Relaxed structures: amorphous Si65La21Al14 oxide

A learned potential made each cell by melting and quenching, and DFT then relaxed it at 0 K.

A cell of the glass, with its volume free (Al5La7O64Si23), relaxed in r2SCAN+rVV10:
99
Lattice="11.1881 0 0 0 11.1881 0 0 0 11.1881" pbc="T T T"
O 11.106 8.121 0.043
O 0.575 0.394 0.693
O 3.982 7.527 0.714
Si 10.209 0.753 1.135
O 6.571 6.758 1.125
O 4.143 1.679 1.177
Si 8.927 3.4 1.276
O 1.245 5.58 1.292
O 8.885 8.034 1.392
O 9.987 2.242 1.735
O 7.178 11.119 1.74
O 7.386 3.019 1.755
Si 7.525 7.537 2.107
O 9.318 4.672 2.246
O 9.884 10.831 2.236
O 1.695 7.842 2.628
Si 4.341 1.095 2.656
Si 1.064 6.328 2.663
O 6.561 8.722 2.718
La 3.94 8.198 2.834
O 4.856 10.678 2.786
Si 6.52 10.381 2.958
O 10.691 6.623 3.194
O 2.875 1.04 3.345
Si 6.797 2.89 3.266
La 10.795 9.212 3.315
O 5.39 2.071 3.35
O 7.996 6.613 3.449
Si 9.436 5.62 3.502
O 1.812 5.6 3.906
O 6.589 4.321 3.956
O 7.833 1.988 4.101
O 2.254 9.897 4.472
O 6.848 10.548 4.514
Al 6.768 5.848 4.681
O 5.234 6.73 4.681
Si 2.57 0.338 4.764
O 10.285 2.172 4.839
O 9.116 9.227 4.753
O 9.499 5.042 4.979
O 1.529 3.382 5.285
O 1.192 0.838 5.396
Si 8.776 1.87 5.381
Si 1.843 4.955 5.375
O 3.919 0.35 5.625
Si 8.057 10.129 5.566
Si 0.432 2.247 5.737
O 3.251 7.847 5.702
O 0.611 8.231 5.689
Si 2.047 8.941 5.808
O 3.4 5.154 5.868
O 8.713 0.381 6.035
Si 4.219 6.55 5.953
O 7.393 5.905 6.298
O 8.381 2.946 6.527
Al 8.638 4.68 6.506
O 0.948 5.631 6.528
O 7.47 9.359 6.859
Al 0.263 7.149 7.059
O 2.128 9.862 7.126
Si 4.159 0.746 7.2
O 5.446 1.744 7.285
O 0.04 2.556 7.255
O 4.926 6.553 7.414
O 2.877 1.592 7.667
O 9.884 6.945 7.791
O 4.581 10.614 8.032
La 7.459 7.642 8.211
O 5.677 4.093 8.261
O 9.049 4.707 8.253
O 1.038 7.968 8.423
La 1.88 3.385 8.536
Si 1.676 9.441 8.65
Si 5.796 2.51 8.669
Si 4.864 5.434 8.693
Si 9.974 5.8 9.032
La 9.398 2.43 9.059
O 3.338 5.274 9.167
O 7.102 1.818 9.309
O 0.759 10.6 9.313
O 0.275 5.32 9.357
Al 4.507 9.799 9.536
O 2.914 9.094 9.65
O 0.45 2.063 9.839
O 4.61 2.399 9.836
O 5.81 6.154 9.769
O 5.825 8.722 9.995
O 8.663 8.975 10.086
O 9.167 6.525 10.258
Si 1.033 0.661 10.354
O 2.628 0.855 10.383
La 1.81 6.831 10.66
La 7.386 10.873 10.684
O 4.945 11.05 10.715
Si 4.101 1.23 10.831
O 9.389 0.7 10.905
O 9.032 3.7 10.912
Al 5.497 7.293 11.039
Si 9.54 7.972 11.004

A cell of the glass, with its volume free (Al5La7O64Si23), relaxed in r2SCAN+rVV10:
99
Lattice="11.2772 0 0 0 11.2772 0 0 0 11.2772" pbc="T T T"
O 4.979 5.469 0.046
Si 6.52 11.004 0.075
O 2.028 2.098 0.328
O 0.492 6.785 0.33
O 5.452 8.16 0.54
Si 10.945 5.377 0.582
O 10.568 2.264 0.793
O 7.492 9.994 0.792
Si 5.242 4.062 0.881
La 3.073 6.965 0.906
Si 0.257 8.364 0.914
O 6.769 3.629 0.96
O 0.934 4.38 0.988
Al 7.236 8.267 0.952
O 1.771 8.828 1.047
Si 0.728 2.762 1.137
O 5.707 0.529 1.261
O 10.079 5.593 1.951
O 4.499 4.064 2.312
O 10.744 8.123 2.339
O 7.37 7.558 2.466
O 8.002 1.212 2.566
Si 6.498 0.693 2.736
La 3.538 1.764 2.727
O 1.149 2.354 2.695
Si 10.491 6.689 3.08
O 3.13 6.942 3.09
O 6.377 10.525 3.525
O 5.705 1.807 3.596
O 10.037 2.51 3.825
O 0.602 6.2 3.752
O 3.345 11.21 3.876
Si 7.738 7.257 3.952
Si 0.283 2.287 4.098
O 9.276 6.761 4.136
Al 8.709 1.48 4.159
Si 2.084 6.641 4.259
O 0.473 0.782 4.717
O 6.683 6.297 4.698
La 5.784 3.924 4.8
O 7.664 8.637 4.91
Si 7.205 10.231 4.914
O 3.598 3.073 4.997
O 8.48 11.196 4.958
O 0.94 3.381 5.075
O 2.638 5.456 5.218
O 1.94 7.979 5.164
O 7.919 2.503 5.402
La 3.555 9.812 5.395
Si 2.373 3.908 5.628
Si 0.637 0.272 6.231
O 6.118 10.24 6.155
O 0.947 9.984 6.373
Al 0.971 8.229 6.624
O 10.799 7.311 6.743
O 1.962 1.055 6.853
La 6.677 7.461 6.861
Si 7.616 2.154 6.95
O 5.992 2.297 7.037
O 6.624 5.092 6.961
O 4.502 8.053 7.088
O 10.693 0.773 7.195
O 2.252 3.907 7.241
O 7.909 0.699 7.652
O 8.918 5.842 7.836
O 8.368 3.23 7.947
O 2.017 7.673 7.9
O 3.481 10.639 7.927
La 5.531 0.368 8.12
Si 7.742 4.733 8.066
Si 10.428 6.473 8.064
Si 2.435 0.507 8.331
Si 3.543 7.445 8.277
O 0.296 5.357 8.379
Si 1.263 4.086 8.495
Si 11.102 1.266 8.711
O 0.308 2.79 8.687
O 4.144 5.982 8.675
Al 8.553 0.079 9.177
O 1.065 0.282 9.17
O 3.313 1.601 9.229
O 10.277 7.516 9.268
O 8.712 9.654 9.273
O 6.158 7.567 9.375
O 7.008 4.829 9.506
O 9.834 1.11 9.66
Al 5.572 5.82 9.703
O 2.274 4.021 9.796
O 3.722 8.281 9.764
Si 9.422 8.51 10.211
O 5.524 10.201 10.243
O 7.238 0.723 10.267
Si 5.232 8.573 10.276
Si 3.003 2.715 10.429
O 10.019 4.783 10.726
La 8.634 3.019 11.133
O 8.368 7.661 11.073
O 4.415 2.965 11.156
O 10.557 9.182 11.192

A cell of the glass, with its volume free (Al4La8O64Si23), relaxed in r2SCAN+rVV10:
99
Lattice="11.2722 0 0 0 11.2722 0 0 0 11.2722" pbc="T T T"
Si 5.471 9.683 0.028
O 5.284 0.049 0.214
O 8.789 3.596 0.277
O 0.096 4.274 0.628
Al 3.766 0.832 0.784
Si 1.652 9.58 0.828
La 8.899 9.747 0.82
La 7.512 5.594 0.904
O 2.412 11.001 0.999
O 2.641 8.366 1.209
O 8.118 0.552 1.462
O 5.218 9.043 1.508
O 0.245 9.428 1.649
O 8.847 7.421 1.776
Si 0.849 4.195 2.044
O 2.366 4.634 2.018
O 6.71 2.517 2.191
Si 3.889 8.526 2.243
O 4.135 1.669 2.334
O 0.637 2.628 2.551
Si 7.931 1.533 2.702
O 4.976 4.319 2.693
O 10.629 0.26 2.878
Si 5.223 2.76 2.89
O 3.98 7.064 2.916
O 9.239 2.455 3.027
Al 3.603 5.351 2.988
O 0.072 5.191 3.077
Si 10.712 1.801 3.267
Al 11.045 9.896 3.31
Si 8.804 7.542 3.373
O 3.421 9.594 3.366
O 7.23 7.53 3.773
O 9.593 8.935 3.762
O 7.46 0.77 4.062
O 9.368 6.286 4.278
La 2.602 0.345 4.378
O 5.447 2.39 4.482
Si 10.899 5.706 4.53
O 0.931 9.924 4.568
O 3.097 5.418 4.684
O 11.109 1.873 4.853
La 2.41 7.986 4.909
Si 6.294 1.162 5.126
O 5.345 8.643 5.117
O 0.331 6.995 5.165
Si 6.443 7.432 5.207
O 5.607 6.047 5.307
O 5.233 11.239 5.306
O 11.05 4.464 5.568
Si 4.108 5.723 5.921
Si 10.7 2.959 5.972
O 2.383 1.793 6.109
O 9.102 2.909 6.147
Si 4.886 9.841 6.093
O 3.246 9.945 6.115
O 7.436 7.653 6.435
La 9.856 8.274 6.515
O 6.958 1.462 6.564
O 3.56 7.01 6.723
O 4.299 4.366 6.782
Si 7.877 2.667 7.155
O 6.911 3.946 7.242
O 0.114 2.426 7.404
Si 1.809 1.847 7.591
O 5.332 9.677 7.609
Si 5.446 4.149 7.866
O 9.684 6.591 7.873
O 10.088 0.151 8.092
O 0.554 8.725 8.102
O 8.432 9.359 8.169
O 1.851 0.456 8.366
La 2.906 9.731 8.522
O 8.514 2.352 8.598
O 2.342 3.023 8.583
Al 10.217 1.765 8.706
O 4.974 2.886 8.81
O 5.571 5.481 8.824
La 6.595 7.946 8.842
Si 9.171 10.489 9.017
Si 9.764 6.217 9.424
O 10.219 4.673 9.605
Si 0.129 8.599 9.641
Si 3.523 3.072 9.678
O 8.353 0.049 10.113
O 10.941 7.145 10.148
O 4.529 9.145 10.112
O 10.169 9.616 10.056
O 8.343 6.517 10.173
O 10.709 2.212 10.287
O 3.62 4.589 10.295
Si 5.129 5.19 10.426
O 1.362 9.25 10.506
La 7.148 1.903 10.81
O 3.483 1.968 10.803
Si 10.276 3.653 10.877
O 6.985 9.199 10.94
O 6.108 4.026 11.012
O 5.554 6.517 11.191

A cell of the glass, with its volume free (Al5La7O62Si22), relaxed in r2SCAN+rVV10:
96
Lattice="10.9531 0 0 0 10.9531 0 0 0 10.9531" pbc="T T T"
O 0.963 2.155 0.046
O 7.492 9.38 0.015
O 8.867 6.704 0.065
O 5.138 2.675 0.221
O 4.888 7.289 0.195
O 2.702 0.452 0.311
Si 1.582 6.156 0.302
Si 8.336 5.179 0.365
Si 3.719 10.109 0.523
Si 10.026 7.769 0.593
Si 5.884 1.34 0.795
O 5.141 10.842 0.823
O 9.558 4.376 1.145
O 0.374 6.944 1.087
Si 1.597 1.247 1.2
O 7.004 5.324 1.258
O 2.575 5.592 1.413
La 6.722 7.81 1.464
O 3.129 9.249 1.697
O 0.465 0.285 1.846
O 9.393 8.386 1.951
O 6.299 1.697 2.302
O 9.563 2.111 2.334
La 5.286 3.996 2.292
O 2.299 2.165 2.358
Si 9.801 3.715 2.604
La 2.944 7.397 2.931
Si 10.402 0.864 3.003
O 0.386 3.918 3.064
O 5.218 8.151 3.334
Al 9.927 8.975 3.515
O 9.439 10.67 3.492
Si 1.421 2.774 3.614
O 8.732 4.314 3.636
O 4.007 5.241 3.758
O 0.726 8.614 3.798
O 7.437 7.024 4.007
O 0.451 1.552 4.113
O 6.326 3.379 4.331
La 6.45 0.784 4.599
Si 6.161 7.892 4.645
O 2.404 3.338 4.728
O 4.163 0.646 4.82
Si 7.752 3.849 4.868
Si 3.104 4.802 5.011
O 1.874 5.909 4.992
O 9.337 8.427 5.051
O 6.753 9.323 5.238
Al 8.707 6.729 5.327
Si 1.13 8.973 5.328
O 2.696 9.433 5.327
O 8.467 2.499 5.475
O 10.235 5.891 5.536
O 5.419 6.993 5.774
O 0.258 10.224 5.83
O 7.696 5.094 5.897
Si 3.429 10.762 5.938
Si 0.711 6.241 6.118
O 8.343 0.078 6.281
O 3.75 4.749 6.445
O 0.95 7.814 6.415
Al 8.333 9.187 6.385
Si 8.875 1.526 6.734
O 2.212 0.663 6.83
Al 6.585 6.21 6.816
O 7.857 7.415 6.797
O 6.096 1.479 6.91
O 10.514 1.495 6.887
Si 0.604 0.29 6.995
O 4.468 10.296 7.113
O 1.077 5.539 7.528
Si 5.52 0.313 7.875
O 9.403 9.179 7.852
O 5.84 5.204 8.047
Al 4.086 5.512 7.952
O 8.423 2.237 8.122
O 4.052 7.139 8.514
O 0.749 3.144 8.581
O 6.715 10.453 8.645
O 0.533 10.663 8.561
Si 1.418 4.6 8.777
La 6.345 3.114 8.864
O 3.049 4.371 8.94
O 4.741 1.213 8.99
Si 10.146 9.775 9.093
La 2.58 1.746 9.181
O 9.194 0.037 9.732
La 9.855 2.555 9.983
O 8.155 4.245 10.017
Si 3.834 7.726 9.992
O 3.791 9.388 10.02
Si 7.585 10.627 10.021
O 0.824 5.147 10.193
O 10.46 8.779 10.34
O 2.304 7.282 10.356
O 7.175 1.14 10.703

A cell of the glass, with its volume free (Al5La7O62Si22), relaxed in r2SCAN+rVV10:
96
Lattice="11.1309 0 0 0 11.1309 0 0 0 11.1309" pbc="T T T"
O 2.942 9.558 0.123
O 8.929 4.789 0.207
Si 8.398 6.325 0.272
O 9.721 7.259 0.459
Si 8.392 3.311 0.599
La 4.378 7.546 0.644
Si 1.596 8.867 0.705
La 9.898 11.092 0.77
O 5.797 9.907 0.861
O 2.706 1.572 1.01
O 9.559 2.451 1.364
Al 2.349 3.223 1.393
O 7.03 3.525 1.391
O 7.341 6.596 1.512
O 2.111 7.602 1.617
O 0.466 9.584 1.641
O 0.725 3.622 1.906
O 5.031 5.748 2.293
Al 6.698 4.89 2.408
Si 10.762 2.654 2.492
Si 5.741 9.969 2.523
O 0.159 1.145 2.724
O 3.268 3.794 2.746
O 4.23 9.277 2.713
O 8.7 10.831 2.659
O 6.679 8.808 3.105
O 5.839 0.266 3.22
O 8.239 5.285 3.281
Al 7.658 7.327 3.294
Si 4.385 4.676 3.382
La 0.458 8.046 3.468
O 9.148 8.281 3.572
O 9.962 3.209 3.776
O 5.829 4.002 3.782
Si 9.046 9.935 3.936
O 2.014 9.995 3.885
Al 0.803 0.142 4.012
Si 3.432 9.279 4.149
O 10.633 10.122 4.349
Si 9.092 4.42 4.386
O 2.877 7.73 4.481
O 3.909 5.365 4.822
O 6.848 6.881 4.822
La 6.742 1.404 4.91
O 10.122 5.576 4.89
O 8.07 10.355 5.168
O 1.37 1.164 5.263
O 4.383 9.67 5.334
O 8.108 3.741 5.464
O 1.379 6.043 5.542
Si 2.934 6.475 5.51
La 6.409 8.909 6.034
La 6.318 5.093 6.134
Si 10.983 6.158 6.128
O 5.255 2.814 6.158
O 10.581 7.696 6.31
Si 1.33 1.885 6.656
O 0.003 2.817 6.768
O 5.953 0.024 6.934
O 2.633 2.831 6.916
O 3.552 6.737 6.984
Si 4.175 2.976 7.326
O 10.76 5.284 7.428
O 6.271 6.906 7.705
Al 9.919 8.436 7.795
O 1.253 0.864 7.94
O 4.467 4.486 7.938
Si 10.653 3.789 7.966
O 8.149 8.545 7.995
O 10.721 9.931 7.997
O 7.2 1.818 8.17
Si 5.883 0.867 8.274
O 9.091 3.561 8.328
Si 3.644 5.87 8.416
O 4.52 1.815 8.45
Si 11.107 0.148 8.718
O 2.132 5.368 8.678
O 9.756 1.086 8.755
Si 8.572 2.156 8.931
Si 7.106 7.628 8.874
O 10.206 7.242 9.001
O 0.428 3.551 9.295
O 5.749 0.075 9.705
O 4.202 6.595 9.713
O 6.18 8.659 9.795
Si 1.436 4.663 9.974
O 7.647 6.589 9.997
O 0.541 0.089 10.231
La 2.91 0.605 10.344
Si 10.893 7.138 10.408
O 8.167 2.315 10.477
O 0.793 8.357 10.523
Si 6.585 10.061 10.559
O 0.523 5.755 10.724
O 8.13 10.317 10.662
O 2.516 4 10.939

A cell of the glass, with its volume free (Al5La7O62Si22), relaxed in r2SCAN+rVV10:
96
Lattice="10.9512 0 0 0 10.9512 0 0 0 10.9512" pbc="T T T"
O 1.799 2.431 0.144
O 4.168 3.535 0.146
Si 0.213 9.36 0.092
O 3.814 7.44 0.227
O 7.084 8.397 0.354
O 0.841 10.814 0.427
Si 2.348 6.886 0.534
O 1.182 8.136 0.601
Si 9.132 3.11 0.848
O 9.658 9.165 0.828
La 4.797 10.282 0.766
O 10.306 1.962 0.909
La 10.129 6.223 0.92
O 7.478 10.949 0.894
Si 8.068 9.433 1.148
O 5.7 1.944 1.36
Si 5.01 3.451 1.545
O 6.071 4.665 1.648
O 9.178 4.443 1.841
Si 7.1 1.278 1.89
O 2.792 6.051 1.994
La 5.377 6.793 2.063
O 8.269 2.281 2.283
O 1.036 3.835 2.507
O 3.871 9.092 2.484
O 7.638 9.117 2.667
O 4.013 3.54 2.799
Si 1.821 5.198 2.993
O 1.218 8.835 3.053
O 6.474 0.487 3.188
O 0.593 6.287 3.164
O 7.482 6.625 3.416
O 9.703 7.9 3.374
Si 2.745 8.974 3.619
Si 0.285 7.769 3.816
Si 8.133 8.055 3.816
La 8 4.246 3.907
Si 0.993 3.249 4.081
O 4.107 1.322 4.28
O 1.58 1.777 4.343
O 4.844 5.607 4.293
Si 5.724 1.216 4.446
O 6.113 2.803 4.379
O 2.961 7.523 4.394
Al 4.465 3.808 4.508
O 2.175 4.486 4.47
O 2.648 10.217 4.613
O 10.49 3.52 4.7
O 5.369 8.135 4.764
Si 2.73 0.825 5.029
Si 4.331 6.945 5.073
O 7.868 8.747 5.235
O 0.48 8.007 5.375
O 6.019 0.198 5.674
Al 6.287 9.353 5.688
O 10.514 5.689 5.779
O 8.418 4.058 6.084
O 4.37 3.531 6.219
Si 10.003 4.16 6.376
O 2.785 0.879 6.606
O 4.006 6.506 6.598
Si 0.021 7.016 6.577
O 10.808 2.838 7.073
O 5.466 9.206 7.206
O 1.364 6.703 7.446
O 9.947 7.885 7.447
O 10.103 10.648 7.461
Si 2.919 6.74 7.824
Al 10.158 1.387 7.916
La 4.528 0.609 7.956
O 10.079 4.966 7.973
La 5.056 4.33 8.09
Si 9.783 9.299 8.262
O 8.549 1.785 8.403
O 3.425 8.134 8.456
Si 5.029 8.478 8.578
O 3.182 2.763 8.844
O 3.119 5.469 8.763
O 5.963 2.139 8.931
O 7.414 4.194 8.907
O 6.032 7.249 8.928
O 8.31 9.194 8.924
La 1.101 4.076 9.001
Al 8.903 5.004 9.223
O 0.233 1.553 9.349
Si 7.482 2.573 9.257
O 10.905 9.166 9.482
O 5.128 9.717 9.601
Al 7.535 7.83 9.657
O 8.661 6.541 10.01
Si 3.284 2.36 10.4
O 3.751 0.835 10.47
O 9.846 4.139 10.492
O 1.327 5.787 10.84
Si 0.522 1.408 10.918
O 7.867 2.56 10.859
